Relaxed surfaces of BiBaO3 (P-1)

Miller indices refer to the conventional cell with roughly a = 8.7 Å, b = 6.1 Å, c = 13.1 Å, alpha = 102.0°, beta = 90.3°, gamma = 90.0°. A slab's termination, or an adsorbate's site, needn't be the most stable one. Unless it was free, the lattice is the bulk crystal's, which may come from another functional.

A (001) slab (8 Ba, 8 Bi and 24 O atoms), relaxed in r2SCAN with the first 16 atoms held:
40
Lattice="6.1518 0 0 0.045 8.6368 0 0 0 27.8643" pbc="T T F"
O 2.645 2.275 12.266
Bi 3.236 0.052 12.359
Bi 3.205 4.328 12.444
Ba 6.174 6.484 12.399
O 3.559 6.399 12.753
Ba 6.142 2.194 12.91
O 1.447 4.56 13.693
O 1.392 8.454 14.003
O 4.542 0.352 14.203
O 4.357 3.941 14.22
Ba 3.086 6.532 15.413
O 5.807 6.548 15.495
Bi 0 0 15.595
Bi 0.022 4.318 15.595
O 0.39 2.089 15.695
Ba 3.111 2.105 15.777
O 0.418 0.122 8.538
O 0.397 4.272 8.454
Ba 1.703 6.473 8.759
O 4.234 2.036 8.861
O 4.614 6.634 8.91
Bi 4.643 4.314 9.083
Bi 4.715 0.054 9.3
Ba 1.644 2.273 9.472
O 2.824 8.508 10.097
O 2.093 4.775 10.77
O 5.031 4.148 11.211
O 5.282 0.195 11.318
O 1.899 4.576 16.742
O 1.792 8.357 16.967
O 4.827 0.165 17.151
O 4.679 4.209 17.468
O 2.952 2.226 18.596
Bi 2.813 4.34 18.565
Ba 5.97 6.506 18.589
Ba 5.946 2.111 18.768
O 3.286 6.35 18.909
Bi 2.731 8.568 18.89
O 1.037 4.341 19.536
O 0.87 8.587 19.709

A (01-4) slab (32 Ba, 32 Bi and 96 O atoms), relaxed in r2SCAN with the first 61 atoms held:
160
Lattice="8.6369 0 0 0.0391 25.2003 0 0 0 28.1768" pbc="T T F"
O 4.631 10.857 11.845
O 4.704 4.76 11.969
Ba 2.246 3.536 12.224
Ba 6.548 8.964 12.23
O 8.39 17.992 12.229
O 4.801 18.159 12.347
O 8.455 4.787 12.434
O 4.17 7.571 12.516
O 6.642 15.519 12.502
O 8.424 24.23 12.45
Bi 0.096 15.897 12.609
Bi 4.415 15.897 12.609
O 2.187 16.274 12.715
O 4.659 24.223 12.701
O 0.335 1.806 12.783
O 0.405 7.563 12.767
O 4.028 13.635 12.87
Ba 6.544 3.057 12.993
O 0.44 13.801 12.988
Ba 2.281 22.829 12.987
O 4.086 1.833 13.248
O 4.198 20.936 13.372
Ba 6.571 22.577 13.432
O 2.352 11.175 13.689
O 6.481 12.191 13.722
O 0.304 20.843 13.678
Bi 4.408 11.738 13.814
Bi 0.133 11.741 13.915
Ba 2.217 18.659 14.027
O 2.137 5.299 14.15
Bi 0.093 5.946 14.171
Bi 4.411 5.946 14.171
O 6.685 6.593 14.192
Ba 6.644 18.433 14.315
Bi 0.052 0.151 14.427
Bi 4.414 0.154 14.528
O 2.38 24.901 14.62
O 6.47 0.717 14.653
O 8.557 16.249 14.664
Ba 2.29 14.515 14.911
O 4.663 16.156 14.97
O 4.736 10.059 15.094
Ba 2.278 8.835 15.349
Ba 6.58 14.263 15.355
O 8.422 23.291 15.354
O 4.833 23.458 15.472
O 8.417 4.329 15.575
O 8.487 10.086 15.559
O 4.202 12.87 15.641
O 6.674 20.818 15.627
Bi 0.128 21.196 15.734
Bi 4.447 21.196 15.734
O 4.652 4.321 15.826
O 2.219 21.573 15.84
O 0.367 7.105 15.908
O 0.437 12.862 15.892
O 4.06 18.934 15.995
Ba 2.274 2.928 16.112
Ba 6.576 8.356 16.118
O 0.472 19.1 16.113
O 4.118 7.132 16.373
O 2.185 21.162 7.653
Bi 0.123 20.541 7.928
O 6.396 21.262 7.985
Bi 4.4 20.469 8.071
Bi 0.068 14.65 8.434
Ba 6.592 7.631 8.484
Bi 4.469 14.663 8.485
O 2.258 14.84 8.731
Ba 2.128 3.93 8.802
O 6.609 15.095 8.861
O 4.657 5.35 8.967
Ba 2.236 23.419 9.006
O 8.38 5.272 9.125
O 8.552 12.793 9.326
Bi 0.07 10.585 9.43
Bi 4.422 10.636 9.369
O 0.109 18.917 9.366
O 8.59 24.725 9.401
Ba 6.414 3.421 9.47
O 4.599 12.817 9.473
O 4.523 24.655 9.519
O 6.543 10.033 9.617
O 4.527 18.901 9.56
O 0.248 21.704 9.684
O 4.287 8.224 9.763
O 2.314 10.828 9.827
Ba 6.555 23.047 9.759
O 0.227 8.175 9.912
O 4.105 21.589 9.945
O 0.385 2.491 10.034
Ba 2.255 17.343 10.014
O 3.836 2.44 10.161
Ba 6.608 17.326 10.166
O 4.338 15.677 10.364
O 0.249 15.558 10.475
O 2.19 5.797 10.68
Bi 4.348 6.39 10.735
O 6.581 6.731 10.831
Bi 0.091 6.355 10.853
Ba 2.208 13.214 10.936
Bi 0.157 0.676 11.025
Bi 4.282 0.657 11.118
O 6.391 1.288 11.115
Ba 6.615 13.128 11.18
O 2.261 25.189 11.238
Bi 0.108 20.077 11.288
Bi 4.428 20.041 11.434
O 8.584 10.868 11.486
O 2.345 19.676 11.527
O 6.459 20.605 11.498
Ba 2.269 9.206 11.729
O 4.18 1.055 16.632
Ba 6.576 2.7 16.641
O 6.644 17.464 16.714
O 2.206 16.569 16.78
O 0.282 1.011 16.851
Bi 4.467 17.011 16.933
Bi 0.094 17.048 17.001
O 2.386 10.626 17.224
Bi 4.495 11.274 17.226
O 6.576 11.922 17.173
Ba 2.228 23.913 17.179
Bi 0.042 11.258 17.322
Ba 6.665 23.802 17.439
O 2.236 5.164 17.522
Bi 0.092 5.543 17.5
Bi 4.474 5.51 17.616
O 8.373 15.143 17.603
O 6.63 6.107 17.656
O 4.696 15.128 17.699
O 8.575 21.534 17.841
O 4.585 21.386 17.954
O 4.939 9.497 18.189
Ba 2.31 19.599 18.203
O 8.43 9.474 18.348
O 8.578 3.725 18.436
Ba 6.615 19.615 18.412
O 6.542 1.016 18.49
Ba 2.226 14.195 18.46
O 4.548 3.691 18.586
O 4.415 18.047 18.684
O 2.256 1.897 18.775
O 4.212 12.519 18.799
O 0.192 18.036 18.763
Bi 4.391 1.211 18.867
Bi 0.11 1.271 18.922
Ba 2.396 8.475 18.869
O 0.278 12.507 18.903
O 4.26 24.217 18.867
Ba 6.537 13.863 18.986
O 0.332 24.263 19.04
O 0.418 6.661 19.207
O 4.185 6.588 19.369
O 2.266 21.92 19.434
Ba 6.671 7.984 19.532
O 6.626 22.201 19.665
Bi 4.394 22.369 19.839
Ba 2.233 4.223 19.863
Bi 0.181 22.384 19.9

A (010) slab (16 Ba, 16 Bi and 48 O atoms), relaxed in r2SCAN with the first 30 atoms held:
80
Lattice="8.6369 0 0 -0.0891 13.1256 0 0 0 27.7354" pbc="T T F"
O 4.478 10.956 11.868
O 8.372 11.276 11.862
O 4.583 7.618 12.098
O 8.334 7.184 12.266
O 2.199 9.297 12.733
O 8.294 1.001 12.779
O 8.296 4.053 12.788
O 4.531 3.811 12.857
O 4.705 0.939 12.974
O 2.016 5.706 13.277
Bi -0.02 9.255 13.341
Bi 4.255 9.349 13.307
O 6.328 9.575 13.71
Ba 6.459 12.274 13.836
Bi -0.029 5.883 13.9
Bi 4.29 5.883 13.9
Ba 2.032 12.618 13.964
O 2.252 2.191 14.089
Bi 4.325 2.417 14.492
Bi 8.6 2.512 14.459
O 6.564 6.06 14.522
O 3.875 10.827 14.825
O 4.049 7.955 14.942
O 0.284 7.714 15.012
O 0.286 10.765 15.02
O 6.381 2.469 15.067
O 0.246 4.583 15.534
O 3.997 4.148 15.701
O 0.208 0.491 15.937
O 4.102 0.811 15.932
Bi 4.332 7.106 7.938
Bi 8.289 7.444 8.125
Ba 2.127 0.778 8.321
O 2.086 3.505 8.387
Bi 4.345 3.651 8.47
Bi 8.504 3.685 8.455
O 6.238 7.691 8.709
O 3.261 8.432 8.94
O 3.738 12.145 9.015
O 0.275 12.213 9.097
O 6.436 4.011 9.298
O 0.108 5.737 9.27
O 4.031 5.594 9.397
O 0.086 8.715 9.598
O 0.134 2.15 9.914
O 4.096 2.189 9.923
Ba 6.531 10.372 10.096
Ba 2.067 10.452 10.129
O 6.45 13.071 10.617
Bi 8.612 0.019 10.905
Bi 4.244 13.063 10.859
Ba 6.408 6.133 10.976
Ba 2.082 7.012 11.012
O 2.059 0.242 11.197
Ba 6.422 2.587 11.533
Ba 2.138 3.117 11.649
Ba 6.469 8.431 16.27
Ba 2.107 9.026 16.308
O 6.361 11.748 16.487
Bi 4.241 11.753 16.796
Bi -0.016 11.768 16.892
Ba 6.377 4.846 17.034
O 2.149 11.822 16.967
Ba 2.137 5.309 17.338
Ba 6.442 1.367 17.554
O 4.653 6.752 17.646
O 8.107 6.692 17.824
O 8.395 9.849 17.83
O 4.43 9.866 17.776
Ba 2.394 1.394 17.954
O 8.611 2.994 18.041
O 4.436 3.082 18.017
O 2.081 7.744 18.515
O 4.54 12.774 18.546
O 8.199 12.688 18.663
O 0.924 3.5 18.874
Bi 4.244 8.065 19.13
Bi 8.58 8.058 19.212
O 6.396 8.601 19.43
Ba 6.378 11.085 19.491

A (010) slab (16 Ba, 16 Bi and 48 O atoms), relaxed in r2SCAN with the first 30 atoms held:
80
Lattice="8.6369 0 0 -0.0891 13.1256 0 0 0 27.7354" pbc="T T F"
O 4.478 10.956 11.868
O 8.372 11.276 11.862
O 4.583 7.618 12.098
O 8.334 7.184 12.266
O 2.199 9.297 12.733
O 8.294 1.001 12.779
O 8.296 4.053 12.788
O 4.531 3.811 12.857
O 4.705 0.939 12.974
O 2.016 5.706 13.277
Bi -0.02 9.255 13.341
Bi 4.255 9.349 13.307
O 6.328 9.575 13.71
Ba 6.459 12.274 13.836
Bi -0.029 5.883 13.9
Bi 4.29 5.883 13.9
Ba 2.032 12.618 13.964
O 2.252 2.191 14.089
Bi 4.325 2.417 14.492
Bi 8.6 2.512 14.459
O 6.564 6.06 14.522
O 3.875 10.827 14.825
O 4.049 7.955 14.942
O 0.284 7.714 15.012
O 0.286 10.765 15.02
O 6.381 2.469 15.067
O 0.246 4.583 15.534
O 3.997 4.148 15.701
O 0.208 0.491 15.937
O 4.102 0.811 15.932
Bi 4.33 7.102 7.94
Bi 8.287 7.44 8.129
Ba 2.13 0.779 8.326
O 2.086 3.5 8.388
Bi 4.35 3.647 8.474
Bi 8.507 3.684 8.456
O 6.236 7.687 8.712
O 3.261 8.432 8.938
O 3.747 12.147 9.025
O 0.274 12.215 9.098
O 6.434 4.008 9.3
O 0.109 5.732 9.274
O 4.028 5.589 9.398
O 0.085 8.716 9.598
O 0.135 2.149 9.917
O 4.095 2.182 9.926
Ba 6.527 10.369 10.098
Ba 2.066 10.45 10.13
O 6.445 13.07 10.628
Bi 8.612 0.02 10.905
Bi 4.245 13.065 10.867
Ba 6.403 6.132 10.983
Ba 2.084 7.011 11.015
O 2.062 0.236 11.2
Ba 6.423 2.59 11.538
Ba 2.139 3.125 11.653
Ba 6.471 8.415 16.259
Ba 2.111 9.023 16.304
O 6.368 11.736 16.483
Bi 4.253 11.747 16.793
Bi 0 11.769 16.895
O 2.16 11.818 16.98
Ba 6.341 4.823 17.05
Ba 2.084 5.293 17.341
Ba 6.494 1.356 17.573
O 4.641 6.738 17.64
O 8.115 6.669 17.829
O 8.395 9.836 17.825
O 4.436 9.852 17.771
Ba 2.519 1.406 18.025
O 0.106 3.031 18.032
O 4.569 2.997 18.14
O 2.079 7.735 18.519
O 4.563 12.754 18.549
O 8.205 12.665 18.675
O 0.972 3.469 18.982
Bi 4.24 8.056 19.118
Bi 8.576 8.052 19.206
O 6.396 8.575 19.439
Ba 6.384 11.067 19.491

A (01-2) slab (24 Ba, 24 Bi and 72 O atoms), relaxed in r2SCAN with the first 53 atoms held:
120
Lattice="8.6369 0 0 -0.025 15.8838 0 0 0 30.4968" pbc="T T F"
Ba 2.226 1.466 12.226
O 4.113 15.55 12.25
Ba 6.516 1.059 12.535
O 0.348 15.444 12.477
O 8.493 3.157 12.681
O 4.599 2.951 12.926
O 2.08 12.818 12.858
Ba 2.153 5.624 13.044
Bi 0.036 13.405 13.132
Bi 4.354 13.405 13.132
Ba 6.58 5.302 13.22
O 4.134 7.974 13.338
O 6.628 13.991 13.406
O 0.24 7.769 13.583
Ba 2.217 9.867 13.728
O 8.36 11.365 13.786
Ba 6.507 9.46 14.038
O 4.595 11.26 14.014
O 2.32 2.518 14.746
O 3.996 5.101 14.961
Bi 4.376 2.986 15.083
O 0.407 5.208 15.135
Bi 0.101 2.949 15.176
O 6.449 3.439 15.176
O 0.31 13.787 15.185
O 6.61 6.978 15.364
Ba 2.221 15.597 15.351
O 4.704 0.939 15.598
Bi 0.064 7.284 15.611
Bi 4.383 7.284 15.611
O 4.061 13.629 15.623
O 2.155 7.589 15.857
Ba 6.519 14.854 15.87
O 8.455 0.78 16.037
O 2.316 11.129 16.045
Bi 0.027 11.618 16.045
O 8.358 9.36 16.086
Bi 4.389 11.581 16.138
O 4.769 9.466 16.26
O 6.445 12.049 16.476
O 4.17 3.308 17.207
Ba 2.258 5.108 17.183
O 0.405 3.202 17.435
Ba 6.548 4.701 17.493
O 8.525 6.799 17.639
O 2.137 0.577 17.816
O 4.631 6.593 17.884
Ba 2.185 9.266 18.002
Bi 0.093 1.163 18.09
Bi 4.411 1.163 18.09
Ba 6.612 8.944 18.178
O 4.166 11.616 18.295
O 6.685 1.749 18.364
O 2.071 8.466 7.517
Bi 0.115 9.262 7.733
O 6.11 9.942 8.162
O 4.465 15.845 8.15
Bi 4.059 9.588 8.284
Ba 2.465 1.763 8.36
Ba 6.33 1.796 8.464
O 4.343 3.836 8.477
O 0.027 4.137 8.604
Ba 2.141 6.148 8.698
Ba 6.457 5.885 8.924
O 8.41 7.54 8.936
O 4.44 7.646 9.016
O 0.403 10.411 9.417
O 2.243 15.038 9.872
O 0.357 1.568 10.062
Bi 4.36 15.249 10.132
O 4.072 1.577 10.287
Ba 6.584 11.198 10.299
Ba 2.176 12.129 10.27
Bi 0.038 15.168 10.278
O 6.449 15.77 10.269
O 6.561 3.387 10.514
O 3.919 9.966 10.532
Bi 0.014 3.654 10.614
O 4.615 13.212 10.604
Bi 4.359 3.726 10.657
O 2.089 3.935 10.815
O 2.287 7.433 11.075
Bi 0.021 7.955 11.094
O 8.417 13.052 11.069
O 8.309 5.836 11.181
O 4.873 5.95 11.206
Bi 4.366 7.972 11.201
O 6.411 8.561 11.428
O 0.163 11.35 18.478
O 4.625 15.059 18.827
O 8.412 15.071 18.804
Ba 2.195 13.464 18.906
Ba 6.549 13.138 19.002
O 2.213 6.248 19.755
O 0.315 8.669 19.844
O 4.132 8.732 19.788
O 8.411 4.577 19.862
Bi 0.062 6.575 19.982
Bi 4.443 6.618 20.02
O 6.592 7.011 19.981
O 0.337 1.602 20.146
O 4.165 1.657 20.12
O 4.651 4.576 20.066
O 6.606 10.64 20.305
Ba 2.236 3.477 20.449
O 2.17 10.896 20.454
Bi 4.337 11.005 20.471
Bi 0.068 10.999 20.572
O 4.486 13.156 20.669
Ba 6.552 2.758 20.757
O 8.558 13.077 20.761
O 2.206 15.13 20.979
Bi 0.036 15.326 21.012
Bi 4.375 15.321 21.022
O 6.523 15.785 21.303
O 0.151 6.825 22.021
O 4.378 7.049 22.031
Ba 2.129 8.458 21.989
Ba 6.739 8.387 22.213
O 0.052 10.154 22.406

A (01-2) slab (24 Ba, 24 Bi and 72 O atoms), relaxed in r2SCAN with the first 53 atoms held:
120
Lattice="8.6369 0 0 -0.025 15.8838 0 0 0 30.4968" pbc="T T F"
Ba 2.226 1.466 12.226
O 4.113 15.55 12.25
Ba 6.516 1.059 12.535
O 0.348 15.444 12.477
O 8.493 3.157 12.681
O 4.599 2.951 12.926
O 2.08 12.818 12.858
Ba 2.153 5.624 13.044
Bi 0.036 13.405 13.132
Bi 4.354 13.405 13.132
Ba 6.58 5.302 13.22
O 4.134 7.974 13.338
O 6.628 13.991 13.406
O 0.24 7.769 13.583
Ba 2.217 9.867 13.728
O 8.36 11.365 13.786
Ba 6.507 9.46 14.038
O 4.595 11.26 14.014
O 2.32 2.518 14.746
O 3.996 5.101 14.961
Bi 4.376 2.986 15.083
O 0.407 5.208 15.135
Bi 0.101 2.949 15.176
O 6.449 3.439 15.176
O 0.31 13.787 15.185
O 6.61 6.978 15.364
Ba 2.221 15.597 15.351
O 4.704 0.939 15.598
Bi 0.064 7.284 15.611
Bi 4.383 7.284 15.611
O 4.061 13.629 15.623
O 2.155 7.589 15.857
Ba 6.519 14.854 15.87
O 8.455 0.78 16.037
O 2.316 11.129 16.045
Bi 0.027 11.618 16.045
O 8.358 9.36 16.086
Bi 4.389 11.581 16.138
O 4.769 9.466 16.26
O 6.445 12.049 16.476
O 4.17 3.308 17.207
Ba 2.258 5.108 17.183
O 0.405 3.202 17.435
Ba 6.548 4.701 17.493
O 8.525 6.799 17.639
O 2.137 0.577 17.816
O 4.631 6.593 17.884
Ba 2.185 9.266 18.002
Bi 0.093 1.163 18.09
Bi 4.411 1.163 18.09
Ba 6.612 8.944 18.178
O 4.166 11.616 18.295
O 6.685 1.749 18.364
O 2.073 8.469 7.52
Bi 0.114 9.262 7.734
O 6.116 9.936 8.161
O 4.465 15.845 8.152
Bi 4.063 9.586 8.282
Ba 2.465 1.764 8.362
Ba 6.329 1.795 8.466
O 4.343 3.839 8.481
O 0.029 4.136 8.605
Ba 2.142 6.148 8.698
Ba 6.457 5.883 8.924
O 8.41 7.539 8.936
O 4.441 7.643 9.016
O 0.402 10.411 9.418
O 2.243 15.04 9.872
O 0.354 1.568 10.061
Bi 4.36 15.248 10.133
O 4.076 1.579 10.287
Ba 6.584 11.199 10.299
Ba 2.176 12.128 10.269
Bi 0.038 15.168 10.279
O 6.449 15.767 10.267
O 6.56 3.391 10.514
O 3.921 9.966 10.528
Bi 0.015 3.654 10.615
O 4.615 13.21 10.603
Bi 4.36 3.726 10.662
O 2.091 3.934 10.815
O 2.286 7.435 11.075
Bi 0.021 7.955 11.093
O 8.417 13.051 11.069
O 8.31 5.837 11.181
O 4.868 5.947 11.206
Bi 4.366 7.971 11.201
O 6.411 8.558 11.428
O 0.164 11.351 18.485
O 8.411 15.056 18.819
Ba 2.205 13.446 18.911
O 4.614 15.006 18.867
Ba 6.537 13.119 19.012
O 2.216 6.243 19.761
O 0.316 8.665 19.847
O 4.135 8.725 19.79
O 8.416 4.568 19.867
Bi 0.065 6.566 19.98
Bi 4.445 6.608 20.018
O 6.594 7.003 19.978
O 4.657 4.565 20.063
O 0.331 1.573 20.175
O 4.188 1.608 20.2
O 6.613 10.635 20.31
Ba 2.252 3.443 20.429
O 2.173 10.883 20.447
Bi 4.335 10.987 20.483
Bi 0.073 10.985 20.575
O 4.471 13.124 20.74
Ba 6.552 2.77 20.752
O 8.586 13.075 20.76
Bi 0.038 15.31 20.993
Bi 4.383 15.305 20.991
O 2.212 15.139 21.068
O 6.521 15.698 21.356
O 0.149 6.819 22.02
O 4.384 7.038 22.028
Ba 2.131 8.439 21.991
Ba 6.741 8.377 22.213
O 0.059 10.149 22.41

A (010) slab (32 Ba, 32 Bi and 96 O atoms), relaxed in r2SCAN with the first 60 atoms held:
160
Lattice="8.6369 0 0 -0.1782 26.2513 0 0 0 27.7993" pbc="T T F"
O 4.478 10.956 11.868
O 8.372 11.276 11.862
O 4.389 24.082 11.868
O 8.283 24.401 11.862
O 4.583 7.618 12.098
O 4.494 20.744 12.098
O 8.334 7.184 12.266
O 8.245 20.309 12.266
O 2.199 9.297 12.733
O 2.11 22.423 12.733
O 8.294 1.001 12.779
O 8.296 4.053 12.788
O 8.204 14.127 12.779
O 8.207 17.178 12.788
O 4.531 3.811 12.857
O 4.442 16.937 12.857
O 4.705 0.939 12.974
O 4.616 14.065 12.974
O 2.016 5.706 13.277
Bi -0.02 9.255 13.341
Bi 4.255 9.349 13.307
O 1.927 18.832 13.277
Bi -0.109 22.38 13.341
Bi 4.166 22.475 13.307
O 6.328 9.575 13.71
O 6.239 22.701 13.71
Ba 6.459 12.274 13.836
Ba 6.37 25.4 13.836
Bi -0.029 5.883 13.9
Bi 4.29 5.883 13.9
Bi -0.118 19.009 13.9
Bi 4.201 19.009 13.9
Ba 2.032 12.618 13.964
Ba 1.943 25.744 13.964
O 2.252 2.191 14.089
O 2.163 15.317 14.089
Bi 4.325 2.417 14.492
Bi 8.6 2.512 14.459
O 6.564 6.06 14.522
Bi 4.236 15.543 14.492
Bi 8.511 15.637 14.459
O 6.475 19.186 14.522
O 3.875 10.827 14.825
O 3.786 23.953 14.825
O 4.049 7.955 14.942
O 3.959 21.081 14.942
O 0.284 7.714 15.012
O 0.286 10.765 15.02
O 0.195 20.84 15.012
O 0.197 23.891 15.02
O 6.381 2.469 15.067
O 6.292 15.595 15.067
O 0.246 4.583 15.534
O 0.157 17.709 15.534
O 3.997 4.148 15.701
O 3.908 17.274 15.701
O 0.208 0.491 15.937
O 4.102 0.811 15.932
O 0.119 13.616 15.937
O 4.013 13.936 15.932
Bi 4.241 20.248 7.935
Bi 8.204 20.597 8.134
Ba 2.2 0.71 8.339
O 2.209 3.171 8.374
Ba 2.075 13.948 8.362
O 1.999 16.666 8.473
Bi 4.271 16.773 8.51
Bi 8.428 16.823 8.478
Bi 0.02 3.729 8.561
Bi 4.372 3.719 8.652
O 7.348 8.206 8.65
O 6.146 20.849 8.695
O 3.177 21.583 8.937
O 0.273 12.386 9.031
O 3.746 12.127 9.135
O 3.885 25.229 9.236
O 0.121 25.284 9.159
O 6.536 3.972 9.28
O 6.328 17.156 9.307
O 0.002 18.886 9.283
O 3.582 8.827 9.421
O 3.949 18.741 9.399
Ba 5.634 10.129 9.549
O -0.006 21.855 9.619
O 8.093 8.727 9.676
O 0.478 5.105 9.947
O 0.028 15.314 9.946
O 0.22 1.919 9.951
O 4.159 1.897 9.998
O 4.004 15.279 9.956
Ba 6.404 23.575 10.016
O 3.983 5.014 10.149
Ba 1.802 10.382 10.086
Ba 1.986 23.576 10.199
Ba 6.609 6.415 10.49
Ba 2.314 6.971 10.717
O 6.341 13.132 10.694
O 6.287 26.176 10.827
Bi 8.624 0.044 10.923
Bi 8.443 13.093 10.891
Bi 4.354 0.018 10.98
Bi 4.201 13.012 10.973
Ba 6.313 19.287 10.967
Ba 1.994 20.115 10.998
O 1.988 13.339 11.237
O 2.194 0.017 11.268
Ba 6.459 2.748 11.502
Ba 2.128 3.405 11.536
Ba 6.335 15.727 11.526
Ba 2.027 16.231 11.643
Ba 6.463 8.661 16.156
Ba 2.156 9.165 16.273
Ba 6.363 21.488 16.263
Ba 2.032 22.144 16.297
O 6.297 24.875 16.531
O 6.503 11.553 16.562
Ba 6.497 4.777 16.802
Ba 2.178 5.605 16.832
Bi 4.29 11.88 16.826
Bi 4.137 24.875 16.82
Bi 0.048 11.8 16.908
Bi -0.133 24.848 16.876
O 2.025 24.967 16.972
O 2.149 11.76 17.105
Ba 6.176 17.921 17.082
Ba 1.882 18.477 17.309
Ba 6.505 1.316 17.601
Ba 6.688 14.51 17.713
O 4.508 19.878 17.65
Ba 2.087 1.317 17.783
O 4.487 9.613 17.843
O 4.331 22.995 17.802
O 8.271 22.973 17.848
O 8.462 9.578 17.854
O 8.013 19.788 17.853
O 0.398 16.165 18.123
O 8.497 3.037 18.181
Ba 2.857 14.763 18.25
O 4.542 6.151 18.4
O 4.909 16.065 18.378
O 8.488 6.006 18.516
O 2.163 7.736 18.493
O 1.955 20.92 18.519
O 4.427 25.915 18.564
O 8.191 25.859 18.64
O 4.744 12.765 18.664
O 8.218 12.506 18.768
O 5.314 3.309 18.862
O 2.345 4.043 19.104
O 1.142 16.687 19.149
Bi 4.119 21.173 19.147
Bi 8.471 21.163 19.238
Bi 0.063 8.069 19.321
Bi 4.22 8.119 19.289
O 6.492 8.226 19.326
Ba 6.416 10.944 19.438
O 6.282 21.721 19.425
Ba 6.29 24.182 19.46
Bi 0.287 4.295 19.665
Bi 4.25 4.644 19.864

A (01-2) slab (24 Ba, 24 Bi and 72 O atoms), relaxed in r2SCAN with the first 51 atoms held:
120
Lattice="8.6369 0 0 -0.025 15.8838 0 0 0 30.5278" pbc="T T F"
O 4.081 11.908 12.426
Ba 2.169 13.708 12.402
O 0.316 11.802 12.654
Ba 6.459 13.301 12.712
O 8.436 15.399 12.858
O 2.048 9.177 13.035
O 4.542 15.193 13.103
Ba 2.121 1.982 13.221
Bi 0.004 9.763 13.309
Bi 4.322 9.763 13.309
Ba 6.548 1.66 13.397
O 4.102 4.332 13.514
O 6.596 10.349 13.583
O 0.208 4.127 13.759
Ba 2.185 6.225 13.905
O 8.328 7.723 13.963
Ba 6.475 5.818 14.215
O 4.563 7.618 14.191
O 2.263 14.76 14.923
O 3.964 1.459 15.138
O 0.375 1.566 15.312
Bi 4.319 15.228 15.26
O 0.278 10.145 15.362
Bi 0.044 15.191 15.353
O 6.392 15.681 15.353
O 6.578 3.337 15.541
Ba 2.189 11.955 15.528
Bi 0.032 3.642 15.788
Bi 4.351 3.642 15.788
O 4.029 9.987 15.8
O 4.647 13.18 15.775
O 2.123 3.947 16.034
Ba 6.487 11.212 16.047
O 2.284 7.487 16.222
Bi -0.005 7.976 16.222
O 8.398 13.022 16.214
O 8.326 5.718 16.263
Bi 4.357 7.939 16.315
O 4.737 5.824 16.437
O 6.413 8.407 16.652
Ba 2.226 1.466 17.36
O 4.113 15.55 17.384
O 0.348 15.444 17.612
Ba 6.516 1.059 17.67
O 8.493 3.157 17.816
O 2.08 12.818 17.993
O 4.599 2.951 18.061
Ba 2.153 5.624 18.179
Bi 0.036 13.405 18.266
Bi 4.354 13.405 18.266
Ba 6.58 5.302 18.354
Bi 4.261 5.879 8.347
Bi 0.007 6.016 8.257
O 2.067 6.652 8.264
O 4.406 11.835 8.351
O 8.504 11.892 8.427
Ba 2.1 13.4 8.396
Ba 6.45 13.643 8.538
O 6.264 6.617 8.567
O 4.314 0.524 8.688
O 0.087 0.294 8.756
Ba 2.174 2.19 9.041
O 8.627 3.972 8.993
Ba 6.486 2.152 9.056
O 4.435 3.884 9.149
O 2.1 11.332 10.148
O 0.083 6.501 10.31
Ba 2.105 8.355 10.286
O 3.973 13.697 10.287
Bi 4.289 11.536 10.356
Bi 8.616 11.558 10.434
O 4.001 6.256 10.535
O 6.484 11.971 10.538
O 0.315 13.701 10.454
O 6.513 15.409 10.562
Bi 4.333 15.851 10.732
Ba 6.4 7.619 10.814
Bi 8.575 15.842 10.796
O 4.483 9.527 10.929
O 2.059 0.286 11.021
O 8.378 9.549 11.093
O 8.209 2.054 11.193
O 2.265 3.807 11.243
Bi 8.628 4.322 11.198
Bi 4.343 4.247 11.334
O 4.77 2.185 11.397
O 6.371 4.798 11.62
O 6.598 13.946 18.495
O 4.084 7.855 18.554
O 0.271 7.667 18.795
O 8.383 11.431 19.01
Ba 2.186 9.933 19.071
O 4.59 11.35 19.093
Ba 6.513 9.519 19.248
O 2.201 2.524 20.046
O 8.377 0.916 20.077
O 6.555 3.34 20.138
O 0.336 4.938 20.084
O 4.068 4.976 20.069
O 4.665 0.866 20.196
Bi 0.031 2.894 20.193
Bi 4.417 2.881 20.171
O 0.28 13.859 20.323
O 4.129 13.854 20.387
Ba 2.206 15.619 20.593
O 6.497 6.95 20.672
Bi 4.308 7.367 20.67
Bi 0.08 7.403 20.848
O 8.539 9.505 20.946
Ba 6.5 14.93 20.927
O 4.487 9.439 20.964
O 2.223 7.132 21.17
O 2.188 11.487 21.181
Bi 0.021 11.708 21.225
Bi 4.356 11.696 21.231
O 6.512 12.133 21.521
Ba 2.224 4.601 22.135
O 4.411 3.257 22.236
O 0.045 3.22 22.253
Ba 6.551 4.624 22.313
